Relaxed structures from a DFT study of atomic Co adsorbed on Si-terminated CoSi2(111) precovered with 2.7 Co per nm²

They can include metastable forms and reference structures, such as a clean host or a free molecule. Learned potentials proposed many of the starting structures, and made any amorphous part.

A slab (Co40Si72, net moment 2.6 μB), relaxed in rev-vdW-DF2 with the first 54 atoms held:
112
Lattice="11.3475 0 0 -5.6737 9.8272 0 0 0 25" pbc="T T F"
Si 0 2.184 6
Si 3.783 2.184 6
Si 7.565 2.184 6
Si -1.891 5.46 6
Si 1.891 5.46 6
Si 5.674 5.46 6
Si -3.782 8.735 6
Si 0 8.735 6
Si 3.783 8.735 6
Co 1.891 1.092 6.772
Co 5.674 1.092 6.772
Co 9.456 1.092 6.772
Co 0 4.368 6.772
Co 3.783 4.368 6.772
Co 7.565 4.368 6.772
Co -1.891 7.643 6.772
Co 1.891 7.643 6.772
Co 5.674 7.643 6.772
Si 0 0 7.544
Si 3.783 0 7.544
Si 7.565 0 7.544
Si -1.891 3.276 7.544
Si 1.891 3.276 7.544
Si 5.674 3.276 7.544
Si -3.783 6.552 7.544
Si 0 6.552 7.544
Si 3.783 6.552 7.544
Si 1.891 1.092 9.088
Si 5.674 1.092 9.088
Si 9.456 1.092 9.088
Si 0 4.368 9.088
Si 3.783 4.368 9.088
Si 7.565 4.368 9.088
Si -1.891 7.643 9.088
Si 1.891 7.643 9.088
Si 5.674 7.643 9.088
Co 0 0 9.861
Co 3.783 0 9.861
Co 7.565 0 9.861
Co -1.891 3.276 9.861
Co 1.891 3.276 9.861
Co 5.674 3.276 9.861
Co -3.783 6.552 9.861
Co 0 6.552 9.861
Co 3.783 6.552 9.861
Si 0 2.184 10.633
Si 3.783 2.184 10.633
Si 7.565 2.184 10.633
Si -1.891 5.46 10.633
Si 1.891 5.46 10.633
Si 5.674 5.46 10.633
Si -3.782 8.735 10.633
Si 0 8.735 10.633
Si 3.783 8.735 10.633
Si -1.868 3.259 12.202
Si 1.91 3.256 12.187
Si 5.7 3.257 12.187
Si -3.757 6.539 12.185
Si 0.022 6.539 12.185
Si 3.806 6.537 12.183
Si -5.647 9.818 12.177
Si -1.869 9.814 12.171
Si 1.91 9.818 12.177
Co 3.802 2.16 12.944
Co 1.907 5.442 12.938
Co 5.698 5.442 12.939
Co -1.87 5.455 12.949
Co -3.756 8.734 12.942
Co 0.015 8.734 12.943
Co 3.803 8.739 12.927
Co 0.024 2.162 12.968
Co 7.582 2.162 12.966
Si 0.014 4.353 13.733
Si 3.799 4.368 13.727
Si 7.586 4.354 13.731
Si -1.873 7.624 13.746
Si 1.905 7.618 13.72
Si 5.696 7.619 13.721
Si 1.897 1.086 13.762
Si 5.704 1.087 13.762
Si 9.473 1.101 13.762
Si 3.803 8.683 15.141
Si 3.803 2.153 15.164
Si -3.767 8.709 15.169
Si 0.023 8.711 15.17
Si 0.043 2.137 15.29
Si 7.568 2.137 15.289
Si -1.868 5.477 15.267
Si 1.921 5.46 15.251
Si 5.689 5.461 15.253
Co 0.029 4.341 16.042
Co 7.584 4.342 16.039
Co 3.806 4.371 16.038
Co 1.917 7.625 16.041
Co 5.692 7.627 16.044
Co 1.923 1.051 16.111
Co 5.689 1.056 16.11
Co 9.48 1.069 16.094
Co -1.871 7.649 16.087
Si -1.871 3.273 16.665
Si 1.878 3.305 16.806
Si 5.73 3.308 16.804
Si 0.024 6.476 16.776
Si 3.803 6.496 16.753
Si 7.579 6.475 16.774
Si 0.012 0.056 16.948
Si 7.595 0.057 16.947
Si -1.866 9.807 17.174
Co 3.803 2.239 17.359
Co -3.802 8.668 17.387
Co 0.066 8.668 17.385
Co 3.802 8.697 17.353

A slab (Co40Si72, net moment 3.3 μB), relaxed in rev-vdW-DF2 with the first 54 atoms held:
112
Lattice="11.3475 0 0 -5.6737 9.8272 0 0 0 25" pbc="T T F"
Si 0 2.184 6
Si 3.783 2.184 6
Si 7.565 2.184 6
Si -1.891 5.46 6
Si 1.891 5.46 6
Si 5.674 5.46 6
Si -3.782 8.735 6
Si 0 8.735 6
Si 3.783 8.735 6
Co 1.891 1.092 6.772
Co 5.674 1.092 6.772
Co 9.456 1.092 6.772
Co 0 4.368 6.772
Co 3.783 4.368 6.772
Co 7.565 4.368 6.772
Co -1.891 7.643 6.772
Co 1.891 7.643 6.772
Co 5.674 7.643 6.772
Si 0 0 7.544
Si 3.783 0 7.544
Si 7.565 0 7.544
Si -1.891 3.276 7.544
Si 1.891 3.276 7.544
Si 5.674 3.276 7.544
Si -3.783 6.552 7.544
Si 0 6.552 7.544
Si 3.783 6.552 7.544
Si 1.891 1.092 9.088
Si 5.674 1.092 9.088
Si 9.456 1.092 9.088
Si 0 4.368 9.088
Si 3.783 4.368 9.088
Si 7.565 4.368 9.088
Si -1.891 7.643 9.088
Si 1.891 7.643 9.088
Si 5.674 7.643 9.088
Co 0 0 9.861
Co 3.783 0 9.861
Co 7.565 0 9.861
Co -1.891 3.276 9.861
Co 1.891 3.276 9.861
Co 5.674 3.276 9.861
Co -3.783 6.552 9.861
Co 0 6.552 9.861
Co 3.783 6.552 9.861
Si 0 2.184 10.633
Si 3.783 2.184 10.633
Si 7.565 2.184 10.633
Si -1.891 5.46 10.633
Si 1.891 5.46 10.633
Si 5.674 5.46 10.633
Si -3.782 8.735 10.633
Si 0 8.735 10.633
Si 3.783 8.735 10.633
Si -1.872 3.264 12.205
Si 1.915 3.26 12.179
Si 5.711 3.269 12.187
Si -3.759 6.523 12.187
Si 0.02 6.537 12.188
Si 3.805 6.539 12.194
Si -5.648 9.814 12.178
Si -1.868 9.814 12.167
Si 1.913 9.817 12.188
Co 3.819 2.173 12.922
Co 1.9 5.438 12.941
Co -3.755 8.71 12.922
Co 0.011 8.729 12.945
Co 3.805 8.738 12.941
Co 0.023 2.171 12.952
Co 7.582 2.166 12.968
Co 5.697 5.446 12.953
Co -1.867 5.454 12.968
Si 1.91 1.081 13.685
Si 9.476 1.092 13.744
Si 0.01 4.351 13.744
Si 3.794 4.367 13.732
Si 7.587 4.355 13.744
Si 1.921 7.626 13.714
Si 5.68 7.634 13.732
Si 5.703 1.088 13.753
Si -1.874 7.62 13.753
Si 3.81 2.163 15.139
Si -3.751 8.722 15.139
Si 0.012 8.728 15.166
Si 0.063 2.148 15.26
Si 7.549 2.151 15.295
Si 1.913 5.448 15.254
Si -1.871 5.49 15.295
Si 5.675 5.459 15.27
Si 3.803 8.722 15.254
Co 1.967 1.048 15.987
Co 1.928 7.622 16.017
Co 5.653 1.067 16.11
Co 9.489 1.087 16.064
Co 0.021 4.341 16.064
Co 3.778 4.347 16.055
Co 7.577 4.361 16.06
Co -1.881 7.674 16.11
Co 5.689 7.657 16.055
Si 3.806 6.538 16.646
Si -1.883 3.271 16.675
Si 7.645 0.002 16.799
Si 5.72 3.31 16.806
Si 0.038 6.481 16.799
Si 7.558 6.494 16.806
Si 11.303 0.049 16.893
Si 1.827 3.29 16.893
Co 3.762 2.223 17.367
Co -3.826 8.734 17.367
Co 0.104 8.675 17.368
Si -1.824 9.788 17.351
Co 1.831 1.126 18.271
